Relaxed structures from a DFT study of these cases:
- tetrakis(dimethylamido)hafnium adsorbed on a full inhibitor layer of chlorotrimethylsilane (bound by SiMe3Cl → SiC3H9* + Cl*; 2.0 per nm²) on bare W(110)
- the reaction Hf(NMe2)4 → Hf(NMe2)3* + NMe2* (Hf(NMe2)4 = tetrakis(dimethylamido)hafnium) at a full inhibitor layer of chlorotrimethylsilane (bound by SiMe3Cl → SiC3H9* + Cl*; 2.0 per nm²) on bare W(110)
- the reaction Hf(NMe2)4 → C8H23HfN4* + H* (by C-H scission; Hf(NMe2)4 = tetrakis(dimethylamido)hafnium) at a full inhibitor layer of chlorotrimethylsilane (bound by SiMe3Cl → SiC3H9* + Cl*; 2.0 per nm²) on bare W(110)
- the reaction [Cl]* + Hf(NMe2)4 → NMe2* + [Cl]Hf(NMe2)3 (Hf(NMe2)4 = tetrakis(dimethylamido)hafnium) at a full inhibitor layer of chlorotrimethylsilane (bound by SiMe3Cl → SiC3H9* + Cl*; 2.0 per nm²) on bare W(110)
- tetrakis(dimethylamido)hafnium adsorbed on a full inhibitor layer of chlorotrimethylsilane (bound by SiMe3Cl → SiC3H9* + Cl*; 2.0 per nm²), less one molecule per cell, on bare W(110)
- the reaction Hf(NMe2)4 → C8H23HfN4* + H* (by C-H scission; Hf(NMe2)4 = tetrakis(dimethylamido)hafnium) at a full inhibitor layer of chlorotrimethylsilane (bound by SiMe3Cl → SiC3H9* + Cl*; 2.0 per nm²), less one molecule per cell, on bare W(110)

They can include metastable forms and reference structures, such as a clean host or a free molecule. Learned potentials proposed many of the starting structures, and made any amorphous part.

A slab (C17Cl3H51HfN4Si3W84), relaxed in r2SCAN+rVV10 with the first 42 atoms held:
163
Lattice="12.9382 0 0 -5.9863 11.47 0 0 0 30" pbc="T T F"
W 3.862 0.273 6
W 11.586 0.819 6
W 6.373 1.365 6
W 1.159 1.912 6
W 8.883 2.458 6
W 3.669 3.004 6
W -1.545 3.55 6
W 6.179 4.096 6
W 0.965 4.643 6
W 8.69 5.189 6
W 3.476 5.735 6
W -1.738 6.281 6
W 5.986 6.827 6
W 0.772 7.374 6
W 8.497 7.92 6
W 3.283 8.466 6
W -1.931 9.012 6
W 5.793 9.558 6
W 0.579 10.104 6
W -4.635 10.651 6
W 3.09 11.197 6
W 0 0 8.235
W 7.724 0.546 8.235
W 2.51 1.092 8.235
W 10.235 1.639 8.235
W 5.021 2.185 8.235
W -0.193 2.731 8.235
W 7.531 3.277 8.235
W 2.317 3.823 8.235
W 10.042 4.37 8.235
W 4.828 4.916 8.235
W -0.386 5.462 8.235
W 7.338 6.008 8.235
W 2.124 6.554 8.235
W -3.09 7.101 8.235
W 4.635 7.647 8.235
W -0.579 8.193 8.235
W 7.145 8.739 8.235
W 1.931 9.285 8.235
W -3.283 9.832 8.235
W 4.441 10.378 8.235
W -0.772 10.924 8.235
W -1.924 9.023 10.448
W 3.866 0.276 10.489
W 11.593 0.834 10.464
W 6.374 1.368 10.479
W 1.159 1.912 10.491
W 8.893 2.459 10.468
W 3.665 3.001 10.46
W -1.54 3.55 10.476
W 6.176 4.106 10.468
W 0.957 4.643 10.468
W 8.683 5.177 10.478
W 3.486 5.749 10.464
W -1.746 6.276 10.476
W 5.984 6.832 10.476
W 0.782 7.383 10.478
W 8.496 7.91 10.476
W 3.283 8.468 10.491
W 5.797 9.551 10.468
W 0.58 10.11 10.49
W -4.632 10.663 10.478
W 3.088 11.193 10.46
W 7.739 0.599 12.647
W 10.21 1.629 12.586
W 5.061 2.223 12.646
W 7.562 3.325 12.649
W 2.332 3.83 12.619
W 4.831 4.89 12.585
W -0.403 5.417 12.6
W 2.115 6.569 12.631
W -3.091 7.099 12.566
W -0.559 8.208 12.631
W 7.112 8.701 12.6
W -3.279 9.856 12.632
W 4.439 10.393 12.622
W -0.816 10.853 12.649
W -5.972 11.467 12.633
W 2.547 1.129 12.728
W -0.176 2.726 12.74
W 10.065 4.376 12.746
W 7.333 6.03 12.746
W 4.623 7.661 12.742
W 1.947 9.337 12.731
Cl 5.99 0.738 14.554
H -1.944 4.621 14.642
Cl 0.335 6.67 14.588
H 7.111 6.954 14.649
Cl -5.068 9.935 14.589
H 2.974 0.288 14.663
H -1.02 2.424 14.699
H 4.743 6.77 14.685
H 1.002 9.322 14.669
Si 1.658 2.65 14.824
Si 8.289 4.517 14.841
Si 3.711 9.258 14.835
C 2.603 1.083 15.365
C -0.147 2.466 15.41
C 10.124 4.638 15.359
C 7.506 6.177 15.364
C 4.386 7.566 15.398
C 1.88 9.358 15.369
H 10.12 0.019 15.902
H 3.508 1.424 15.87
H 3.467 4.04 15.863
H 1.934 4.923 15.868
H -2.662 5.58 15.892
H 8.248 6.742 15.935
H -2.56 8.159 15.878
H -2.303 9.908 15.886
H 1.76 10.318 15.876
H -0.247 1.526 15.959
H 8.037 2.327 16.034
H 6.505 3.217 16.049
H 10.323 3.795 16.024
C 2.389 3.944 16.008
H 6.648 5.94 15.995
H 3.603 7.044 15.953
H 5.245 7.757 16.046
H 5.596 10.489 15.979
H 1.971 0.525 16.059
H -0.367 3.313 16.064
C 7.588 3.316 16.134
H 1.678 8.541 16.067
C 4.509 10.476 16.06
H -0.962 8.818 16.246
C -2.038 8.977 16.409
H 2.198 3.615 17.037
H 7.825 3.707 17.13
H 4.237 10.155 17.073
H -0.219 5.526 17.196
H 5.428 0.172 17.422
H 7.181 0.426 17.457
H 2.029 6.539 17.452
H -4.357 8.377 17.631
H -4.142 10.129 17.652
N -2.351 9.019 17.821
C 6.296 0.233 18.082
C -3.76 9.189 18.078
C -0.446 5.901 18.206
H -1.526 6.084 18.249
C 1.718 6.899 18.444
N 0.29 7.111 18.511
H 2.261 7.827 18.643
H 6.17 1.114 18.731
N 0.447 10.488 18.848
H -0.217 5.091 18.917
Hf -0.712 8.826 19
H 2.058 6.145 19.172
H -3.95 9.199 19.152
H 2.545 10.587 19.163
C 1.6 10.517 19.724
H 1.649 9.606 20.336
H 1.565 11.369 20.42
N -1.386 8.687 20.913
H -1.456 6.589 20.963
H -1.392 10.764 21.223
C -1.665 7.448 21.606
C -1.628 9.84 21.756
H -2.717 7.385 21.922
H -2.679 9.895 22.077
H -1.048 7.341 22.512
H -1.013 9.813 22.669

A slab (C17Cl3H51HfN4Si3W84), relaxed in r2SCAN+rVV10 with the first 42 atoms held:
163
Lattice="12.9382 0 0 -5.9863 11.47 0 0 0 30" pbc="T T F"
W 3.862 0.273 6
W 11.586 0.819 6
W 6.373 1.365 6
W 1.159 1.912 6
W 8.883 2.458 6
W 3.669 3.004 6
W -1.545 3.55 6
W 6.179 4.096 6
W 0.965 4.643 6
W 8.69 5.189 6
W 3.476 5.735 6
W -1.738 6.281 6
W 5.986 6.827 6
W 0.772 7.374 6
W 8.497 7.92 6
W 3.283 8.466 6
W -1.931 9.012 6
W 5.793 9.558 6
W 0.579 10.104 6
W -4.635 10.651 6
W 3.09 11.197 6
W 0 0 8.235
W 7.724 0.546 8.235
W 2.51 1.092 8.235
W 10.235 1.639 8.235
W 5.021 2.185 8.235
W -0.193 2.731 8.235
W 7.531 3.277 8.235
W 2.317 3.823 8.235
W 10.042 4.37 8.235
W 4.828 4.916 8.235
W -0.386 5.462 8.235
W 7.338 6.008 8.235
W 2.124 6.554 8.235
W -3.09 7.101 8.235
W 4.635 7.647 8.235
W -0.579 8.193 8.235
W 7.145 8.739 8.235
W 1.931 9.285 8.235
W -3.283 9.832 8.235
W 4.441 10.378 8.235
W -0.772 10.924 8.235
W -1.925 9.023 10.448
W 3.866 0.276 10.49
W 11.592 0.832 10.464
W 6.374 1.369 10.478
W 1.159 1.912 10.49
W 8.893 2.459 10.468
W 3.665 3.001 10.459
W -1.54 3.55 10.476
W 6.176 4.105 10.468
W 0.957 4.643 10.467
W 8.684 5.177 10.478
W 3.485 5.748 10.464
W -1.746 6.277 10.476
W 5.984 6.832 10.476
W 0.783 7.383 10.477
W 8.496 7.91 10.476
W 3.283 8.468 10.49
W 5.797 9.55 10.467
W 0.579 10.109 10.491
W -4.632 10.663 10.477
W 3.088 11.192 10.459
W 7.739 0.599 12.645
W 10.21 1.629 12.585
W 5.061 2.224 12.645
W 7.564 3.327 12.65
W 2.33 3.827 12.619
W 4.832 4.89 12.584
W -0.402 5.416 12.6
W 2.115 6.569 12.63
W -3.09 7.099 12.567
W -0.559 8.208 12.631
W 7.112 8.701 12.6
W -3.28 9.856 12.631
W 4.438 10.39 12.621
W -5.971 11.467 12.632
W 2.548 1.129 12.729
W -0.175 2.725 12.739
W 10.065 4.376 12.746
W 7.335 6.03 12.746
W 4.622 7.662 12.742
W 1.948 9.337 12.732
W -0.816 10.852 12.651
Cl 5.991 0.74 14.551
H -1.942 4.628 14.648
Cl 0.335 6.673 14.586
Cl -5.067 9.934 14.589
H 2.978 0.289 14.667
H -1.02 2.424 14.705
H 4.74 6.768 14.688
H 7.115 6.954 14.653
H 1.004 9.324 14.669
Si 1.657 2.649 14.828
Si 8.291 4.516 14.844
Si 3.713 9.258 14.838
C 2.603 1.082 15.368
C -0.147 2.461 15.413
C 10.125 4.638 15.364
C 7.505 6.174 15.368
C 4.39 7.567 15.4
C 1.881 9.357 15.37
H 10.106 0.013 15.922
H 3.508 1.425 15.875
H 3.469 4.023 15.879
H 1.949 4.928 15.859
H -2.665 5.578 15.902
H 8.245 6.736 15.944
H -2.58 8.143 15.879
H -2.334 9.893 15.919
H 1.761 10.315 15.88
H -0.246 1.519 15.959
H 8.04 2.326 16.041
H 10.327 3.793 16.025
C 2.388 3.943 16.011
H 6.644 5.937 15.995
H 3.61 7.049 15.962
H 5.253 7.758 16.042
H 5.595 10.501 15.975
H 1.972 0.522 16.062
H 6.508 3.217 16.055
H -0.367 3.304 16.073
C 7.591 3.316 16.139
H 1.678 8.539 16.065
C 4.509 10.473 16.066
H -0.987 8.804 16.26
C -2.064 8.954 16.426
H 2.18 3.626 17.041
H 7.828 3.708 17.134
H 4.251 10.14 17.079
H -0.197 5.51 17.161
H 5.363 0.053 17.37
H 7.101 0.392 17.422
H 2.046 6.554 17.437
H 8.551 8.337 17.643
H -4.164 10.088 17.687
N -2.378 8.969 17.839
C 6.217 0.17 18.041
C -3.785 9.14 18.099
C -0.422 5.861 18.18
H -1.504 6.024 18.238
C 1.727 6.888 18.436
N 0.297 7.076 18.505
H 6.04 1.059 18.667
H 2.254 7.822 18.656
N 0.417 10.45 18.835
H -0.172 5.041 18.873
Hf -0.726 8.773 18.998
H 2.078 6.126 19.15
H -3.975 9.136 19.174
H 2.504 10.66 19.155
C 1.562 10.557 19.716
H 1.653 9.667 20.351
H 1.483 11.426 20.387
N -1.343 8.599 20.928
H -1.149 6.52 21.114
H -1.606 10.678 21.098
C -1.437 7.387 21.712
C -1.699 9.771 21.703
H -2.46 7.221 22.081
H -2.736 9.717 22.066
H -0.777 7.421 22.592
H -1.051 9.89 22.585

A slab (C9Cl3H27Si3W84), relaxed in r2SCAN+rVV10 with the first 42 atoms held:
126
Lattice="12.9382 0 0 -5.9863 11.47 0 0 0 25" pbc="T T F"
W 3.862 0.273 6
W 11.586 0.819 6
W 6.373 1.365 6
W 1.159 1.912 6
W 8.883 2.458 6
W 3.669 3.004 6
W -1.545 3.55 6
W 6.179 4.096 6
W 0.965 4.643 6
W 8.69 5.189 6
W 3.476 5.735 6
W -1.738 6.281 6
W 5.986 6.827 6
W 0.772 7.374 6
W 8.497 7.92 6
W 3.283 8.466 6
W -1.931 9.012 6
W 5.793 9.558 6
W 0.579 10.104 6
W -4.635 10.651 6
W 3.09 11.197 6
W 0 0 8.235
W 7.724 0.546 8.235
W 2.51 1.092 8.235
W 10.235 1.639 8.235
W 5.021 2.185 8.235
W -0.193 2.731 8.235
W 7.531 3.277 8.235
W 2.317 3.823 8.235
W 10.042 4.37 8.235
W 4.828 4.916 8.235
W -0.386 5.462 8.235
W 7.338 6.008 8.235
W 2.124 6.554 8.235
W -3.09 7.101 8.235
W 4.635 7.647 8.235
W -0.579 8.193 8.235
W 7.145 8.739 8.235
W 1.931 9.285 8.235
W -3.283 9.832 8.235
W 4.441 10.378 8.235
W -0.772 10.924 8.235
W 3.87 0.279 10.479
W 11.596 0.83 10.464
W 6.373 1.368 10.478
W 1.163 1.918 10.475
W 8.894 2.457 10.468
W 3.662 2.996 10.465
W -1.541 3.551 10.474
W 6.171 4.101 10.464
W 0.957 4.639 10.472
W 8.685 5.186 10.487
W 3.483 5.747 10.461
W -1.744 6.27 10.476
W 5.988 6.838 10.489
W 0.779 7.383 10.48
W 8.492 7.906 10.49
W 3.284 8.466 10.494
W -1.933 9.019 10.458
W 5.789 9.543 10.46
W 0.584 10.107 10.482
W -4.633 10.657 10.472
W 3.088 11.193 10.461
W 7.742 0.591 12.648
W 10.205 1.631 12.585
W 5.054 2.215 12.647
W 7.562 3.309 12.647
W 2.325 3.82 12.627
W 4.816 4.879 12.582
W -0.411 5.417 12.601
W 2.125 6.553 12.634
W -3.13 7.097 12.613
W -0.544 8.216 12.624
W 7.144 8.744 12.643
W -3.241 9.884 12.618
W 4.466 10.393 12.626
W -0.787 10.846 12.641
W 6.941 11.467 12.577
W 2.505 1.078 12.724
W -0.195 2.743 12.739
W 7.283 5.98 12.739
W 4.637 7.646 12.748
W 1.966 9.334 12.725
W 10.04 4.395 12.751
H 2.86 0.185 14.627
Cl 5.973 0.723 14.566
Cl 0.347 6.681 14.577
Cl -4.008 8.637 14.592
H -1.076 2.468 14.656
H -1.98 4.705 14.651
H 4.7 6.732 14.677
H 6.957 6.787 14.71
H 1.039 9.355 14.677
Si 1.623 2.593 14.815
Si 3.738 9.237 14.828
Si 8.272 4.436 14.859
C 2.442 0.947 15.346
C -0.202 2.494 15.37
C 10.091 4.707 15.37
C 7.315 5.985 15.407
C 4.357 7.528 15.396
C 1.918 9.391 15.375
H 10.308 0.002 15.834
H 1.726 0.363 15.927
H -0.346 1.574 15.943
H 3.46 3.901 15.91
H 1.952 4.83 15.928
H 6.41 5.63 15.9
H -2.759 5.684 15.851
H 3.544 7.022 15.924
H 1.819 10.363 15.862
H 5.706 10.366 15.894
H 3.308 1.204 15.961
H 8.193 2.22 16.044
H -0.396 3.363 16.001
C 2.379 3.833 16.043
C 4.623 10.438 16.01
H 6.605 3.006 16.084
H 10.342 3.914 16.077
H 7.933 6.539 16.118
H 5.205 7.677 16.067
H 1.701 8.59 16.086
C 7.68 3.177 16.151
H 4.357 10.165 17.038
H 2.169 3.479 17.059
H 7.901 3.587 17.143

A slab (C17Cl3H51HfN4Si3W84), relaxed in r2SCAN+rVV10 with the first 42 atoms held:
163
Lattice="12.9382 0 0 -5.9863 11.47 0 0 0 30" pbc="T T F"
W 3.862 0.273 6
W 11.586 0.819 6
W 6.373 1.365 6
W 1.159 1.912 6
W 8.883 2.458 6
W 3.669 3.004 6
W -1.545 3.55 6
W 6.179 4.096 6
W 0.965 4.643 6
W 8.69 5.189 6
W 3.476 5.735 6
W -1.738 6.281 6
W 5.986 6.827 6
W 0.772 7.374 6
W 8.497 7.92 6
W 3.283 8.466 6
W -1.931 9.012 6
W 5.793 9.558 6
W 0.579 10.104 6
W -4.635 10.651 6
W 3.09 11.197 6
W 0 0 8.235
W 7.724 0.546 8.235
W 2.51 1.092 8.235
W 10.235 1.639 8.235
W 5.021 2.185 8.235
W -0.193 2.731 8.235
W 7.531 3.277 8.235
W 2.317 3.823 8.235
W 10.042 4.37 8.235
W 4.828 4.916 8.235
W -0.386 5.462 8.235
W 7.338 6.008 8.235
W 2.124 6.554 8.235
W -3.09 7.101 8.235
W 4.635 7.647 8.235
W -0.579 8.193 8.235
W 7.145 8.739 8.235
W 1.931 9.285 8.235
W -3.283 9.832 8.235
W 4.441 10.378 8.235
W -0.772 10.924 8.235
W 3.866 0.276 10.49
W 11.597 0.832 10.465
W 6.374 1.37 10.478
W 1.161 1.913 10.489
W 8.895 2.457 10.466
W 3.666 3.003 10.461
W -1.539 3.549 10.477
W 6.172 4.105 10.465
W 0.957 4.644 10.468
W 8.682 5.176 10.476
W 3.482 5.752 10.467
W -1.747 6.275 10.476
W 5.984 6.832 10.48
W 0.78 7.385 10.48
W 8.496 7.909 10.476
W 3.283 8.469 10.49
W -1.924 9.024 10.457
W 5.798 9.55 10.466
W 0.58 10.109 10.491
W -4.628 10.661 10.478
W 3.089 11.195 10.46
W 7.742 0.607 12.647
W 10.211 1.631 12.585
W 5.068 2.23 12.648
W 7.564 3.324 12.648
W 2.334 3.838 12.618
W 4.831 4.893 12.584
W -0.405 5.413 12.603
W 2.106 6.577 12.628
W -3.107 7.078 12.57
W 7.113 8.697 12.605
W 4.448 10.398 12.617
W -0.801 10.878 12.648
W -5.961 11.464 12.621
W 2.551 1.13 12.72
W -0.176 2.724 12.738
W 10.064 4.379 12.749
W 7.334 6.03 12.745
W 4.619 7.66 12.744
W -0.547 8.214 12.661
W 1.949 9.343 12.722
W -3.278 9.87 12.663
H -2.297 8.393 13.684
Cl 5.996 0.753 14.581
Cl 0.318 6.659 14.622
Cl -5.081 9.936 14.614
H 2.993 0.293 14.672
H -1.016 2.409 14.707
H -1.967 4.638 14.662
H 4.722 6.776 14.701
H 7.144 6.92 14.73
H 1.032 9.332 14.682
Si 1.657 2.653 14.811
Si 8.27 4.464 14.85
Si 3.732 9.274 14.824
C 2.621 1.093 15.367
C -0.142 2.447 15.417
C 10.103 4.615 15.38
C 7.424 6.08 15.418
C 4.385 7.58 15.414
C 1.909 9.385 15.38
H -1.177 9.796 15.584
H 10.14 0.035 15.895
H 3.521 1.452 15.867
H 3.438 4.082 15.862
H 1.873 4.91 15.926
H -2.705 5.546 15.939
H 6.502 5.801 15.929
H -3.063 8.006 15.88
H 1.796 10.352 15.874
H -0.236 1.497 15.951
H 10.322 3.761 16.024
C 2.367 3.943 16.021
H 3.598 7.073 15.979
H 5.615 10.508 15.963
H 1.986 0.544 16.068
H 8.067 2.282 16.088
H 6.521 3.149 16.082
H -0.367 3.283 16.083
H 8.106 6.555 16.128
H 5.254 7.76 16.052
H 1.725 8.57 16.085
C 4.529 10.492 16.057
C 7.603 3.266 16.171
C -1.124 9.491 16.639
H -0.678 8.494 16.682
C -3.326 8.646 16.721
H 2.205 3.566 17.038
H -4.329 8.602 17.13
H 4.264 10.175 17.075
H 7.831 3.684 17.159
N -2.457 9.481 17.232
H -0.473 10.187 17.173
H 4.544 2.52 17.642
H -5.167 11.165 17.705
H 5.305 0.939 17.798
H 6.673 9.902 18.255
C 4.779 1.721 18.358
C 7.273 10.757 18.598
H 12.568 0.063 18.956
N 3.581 1.203 18.995
H 2.569 3.062 19.049
Hf -2.82 10.701 18.974
H 5.484 2.134 19.094
N -4.694 10.371 19.609
C 2.858 2.236 19.711
H -2.416 8.045 19.846
H 1.951 1.825 20.161
H -0.702 7.993 20.281
N -1.584 9.919 20.349
H 3.473 2.666 20.515
C -1.661 8.477 20.514
H 7.042 8.917 20.555
C 7.635 9.812 20.792
H 0.405 10.116 21.028
H 5.418 0.13 21.066
C -0.599 10.521 21.22
H 6.958 10.532 21.274
H -1.936 8.2 21.541
H -4.536 9.532 21.516
H -0.829 10.332 22.278

A slab (C17Cl3H51HfN4Si3W84), relaxed in r2SCAN+rVV10 with the first 42 atoms held:
163
Lattice="12.9382 0 0 -5.9863 11.47 0 0 0 30" pbc="T T F"
W 3.862 0.273 6
W 11.586 0.819 6
W 6.373 1.365 6
W 1.159 1.912 6
W 8.883 2.458 6
W 3.669 3.004 6
W -1.545 3.55 6
W 6.179 4.096 6
W 0.965 4.643 6
W 8.69 5.189 6
W 3.476 5.735 6
W -1.738 6.281 6
W 5.986 6.827 6
W 0.772 7.374 6
W 8.497 7.92 6
W 3.283 8.466 6
W -1.931 9.012 6
W 5.793 9.558 6
W 0.579 10.104 6
W -4.635 10.651 6
W 3.09 11.197 6
W 0 0 8.235
W 7.724 0.546 8.235
W 2.51 1.092 8.235
W 10.235 1.639 8.235
W 5.021 2.185 8.235
W -0.193 2.731 8.235
W 7.531 3.277 8.235
W 2.317 3.823 8.235
W 10.042 4.37 8.235
W 4.828 4.916 8.235
W -0.386 5.462 8.235
W 7.338 6.008 8.235
W 2.124 6.554 8.235
W -3.09 7.101 8.235
W 4.635 7.647 8.235
W -0.579 8.193 8.235
W 7.145 8.739 8.235
W 1.931 9.285 8.235
W -3.283 9.832 8.235
W 4.441 10.378 8.235
W -0.772 10.924 8.235
W 3.867 0.275 10.495
W 11.597 0.831 10.465
W 6.375 1.368 10.476
W 1.162 1.911 10.491
W 8.896 2.458 10.465
W 3.666 3.004 10.456
W -1.539 3.549 10.475
W 6.172 4.105 10.465
W 0.956 4.644 10.464
W 8.68 5.177 10.477
W 3.481 5.751 10.466
W -1.748 6.274 10.471
W 5.985 6.832 10.48
W 0.781 7.386 10.477
W 8.496 7.912 10.477
W 3.283 8.469 10.49
W -1.924 9.025 10.46
W 5.8 9.55 10.471
W 0.579 10.111 10.49
W -4.628 10.663 10.481
W 3.092 11.193 10.458
W 7.746 0.603 12.639
W 10.214 1.632 12.584
W 5.069 2.232 12.643
W 7.572 3.322 12.644
W 2.334 3.835 12.617
W 4.83 4.89 12.583
W -0.403 5.415 12.593
W 2.106 6.576 12.626
W -3.114 7.079 12.57
W 7.113 8.695 12.613
W 4.445 10.396 12.619
W -5.956 11.465 12.629
W 2.552 1.135 12.72
W -0.177 2.722 12.736
W 10.063 4.38 12.75
W 7.336 6.034 12.735
W 4.619 7.658 12.744
W -0.548 8.211 12.651
W 1.944 9.339 12.719
W -3.276 9.873 12.675
W -0.801 10.883 12.667
H -2.318 8.387 13.664
Cl 6.028 0.802 14.567
H -1.94 4.686 14.631
Cl 0.33 6.639 14.622
Cl -5.081 9.96 14.615
H 2.969 0.304 14.721
H -1.019 2.417 14.698
H 4.703 6.758 14.693
H 1.016 9.346 14.676
Si 1.659 2.685 14.823
Si 8.301 4.45 14.847
H 7.116 6.857 14.816
Si 3.707 9.251 14.822
C 2.611 1.117 15.403
C -0.146 2.465 15.408
C 10.131 4.671 15.354
C 4.357 7.556 15.408
C 1.886 9.383 15.385
C 7.354 5.984 15.469
H -1.036 8.655 15.576
H -3.414 7.919 15.729
H 10.141 0.008 15.893
H -0.232 1.519 15.949
H 3.516 1.478 15.898
H 1.88 4.947 15.908
H -2.696 5.627 15.869
H 6.404 5.634 15.876
H 1.79 10.353 15.878
H 5.609 10.47 15.921
H 8.266 2.238 16.032
H 10.376 3.849 16.03
H 3.418 4.073 15.96
H 3.563 7.044 15.959
C -1.427 9.56 16.028
H -0.823 10.458 16.015
C 4.526 10.462 16.042
H 1.934 0.613 16.106
H 6.663 2.99 16.051
C 7.731 3.183 16.144
H -0.382 3.303 16.068
C 2.335 3.969 16.06
H 5.219 7.727 16.058
H 1.683 8.573 16.091
H 7.95 6.419 16.276
N -2.528 9.536 16.737
C -3.249 8.268 16.754
H 2.1 3.636 17.078
H 7.926 3.591 17.144
H 4.286 10.142 17.064
H -4.217 8.387 17.24
H -2.674 7.513 17.302
H 5.169 2.633 17.448
H 6.837 0.788 17.622
H 12.537 0.121 17.688
H 7.535 10.149 17.907
H 3.588 2.411 18.183
N 4.85 0.728 18.317
C 4.649 2.165 18.293
Hf -2.787 11.049 18.268
H 0.393 10.762 18.446
C -5.707 11.09 18.387
C 6.248 0.376 18.452
H 0.437 2.303 18.558
N 1.431 0.444 18.709
H -0.833 8.929 18.913
H 5.008 2.643 19.216
C 1.035 1.715 19.27
H 6.653 10.826 19.285
H 6.675 0.764 19.388
H 1.906 2.308 19.553
N -2.629 9.668 19.735
C -1.462 8.81 19.8
H -1.751 7.751 19.855
H 0.423 1.574 20.173
H -0.841 9.028 20.681
H -3.891 8.379 20.833
C -3.531 9.419 20.839
H -4.395 10.082 20.783
H -3.037 9.585 21.807

A slab (C9Cl3H27Si3W84), relaxed in r2SCAN+rVV10 with the first 42 atoms held:
126
Lattice="12.9382 0 0 -5.9863 11.47 0 0 0 25" pbc="T T F"
W 3.862 0.273 6
W 11.586 0.819 6
W 6.373 1.365 6
W 1.159 1.912 6
W 8.883 2.458 6
W 3.669 3.004 6
W -1.545 3.55 6
W 6.179 4.096 6
W 0.965 4.643 6
W 8.69 5.189 6
W 3.476 5.735 6
W -1.738 6.281 6
W 5.986 6.827 6
W 0.772 7.374 6
W 8.497 7.92 6
W 3.283 8.466 6
W -1.931 9.012 6
W 5.793 9.558 6
W 0.579 10.104 6
W -4.635 10.651 6
W 3.09 11.197 6
W 0 0 8.235
W 7.724 0.546 8.235
W 2.51 1.092 8.235
W 10.235 1.639 8.235
W 5.021 2.185 8.235
W -0.193 2.731 8.235
W 7.531 3.277 8.235
W 2.317 3.823 8.235
W 10.042 4.37 8.235
W 4.828 4.916 8.235
W -0.386 5.462 8.235
W 7.338 6.008 8.235
W 2.124 6.554 8.235
W -3.09 7.101 8.235
W 4.635 7.647 8.235
W -0.579 8.193 8.235
W 7.145 8.739 8.235
W 1.931 9.285 8.235
W -3.283 9.832 8.235
W 4.441 10.378 8.235
W -0.772 10.924 8.235
W -1.924 9.024 10.448
W 3.866 0.275 10.49
W 11.593 0.833 10.464
W 6.374 1.368 10.479
W 1.16 1.912 10.49
W 8.893 2.459 10.467
W 3.665 3.001 10.46
W -1.54 3.55 10.475
W 6.176 4.105 10.467
W 0.957 4.642 10.467
W 8.683 5.177 10.477
W 3.485 5.748 10.464
W -1.746 6.277 10.475
W 5.983 6.831 10.475
W 0.783 7.383 10.477
W 8.497 7.911 10.475
W 3.283 8.467 10.49
W 5.797 9.55 10.467
W 0.58 10.109 10.49
W -4.631 10.664 10.477
W 3.088 11.192 10.459
W 7.738 0.599 12.646
W 10.21 1.629 12.583
W 5.062 2.221 12.647
W 7.561 3.327 12.649
W 2.329 3.828 12.62
W 4.831 4.889 12.584
W -0.403 5.417 12.6
W 2.114 6.568 12.631
W -3.09 7.099 12.564
W -0.561 8.21 12.635
W 7.113 8.703 12.6
W -3.277 9.855 12.635
W 4.439 10.391 12.62
W -5.97 11.467 12.63
W 2.548 1.13 12.729
W -0.175 2.725 12.741
W 10.064 4.376 12.745
W 7.334 6.03 12.743
W 4.621 7.66 12.741
W 1.947 9.336 12.729
W -0.815 10.854 12.653
Cl 5.992 0.738 14.56
H -1.947 4.605 14.642
Cl 0.327 6.67 14.59
H 7.125 6.967 14.647
Cl -5.053 9.931 14.59
H 2.974 0.29 14.673
H -1.022 2.406 14.692
H 4.73 6.762 14.689
H 1.004 9.326 14.672
Si 1.656 2.659 14.833
Si 8.287 4.525 14.842
Si 3.714 9.253 14.832
C 2.605 1.091 15.367
C -0.152 2.456 15.404
C 10.122 4.614 15.361
C 7.524 6.195 15.364
C 4.372 7.557 15.402
C 1.885 9.369 15.367
H 10.146 0.018 15.877
H 3.514 1.435 15.865
H 3.431 4.088 15.88
H -2.653 5.542 15.914
H 8.274 6.759 15.924
H 1.77 10.333 15.865
H -0.245 1.515 15.951
H 8.001 2.34 16.049
H 6.485 3.256 16.045
H 10.312 3.755 16.006
C 2.362 3.942 16.046
H 1.862 4.907 15.958
H 6.669 5.969 16.005
H 3.582 7.039 15.951
C 4.525 10.473 16.045
H 5.612 10.476 15.958
H 1.978 0.538 16.07
H -0.384 3.298 16.059
C 7.569 3.338 16.137
H 5.227 7.742 16.056
H 1.685 8.557 16.069
H 2.213 3.563 17.064
H 7.805 3.733 17.132
H 4.256 10.167 17.062
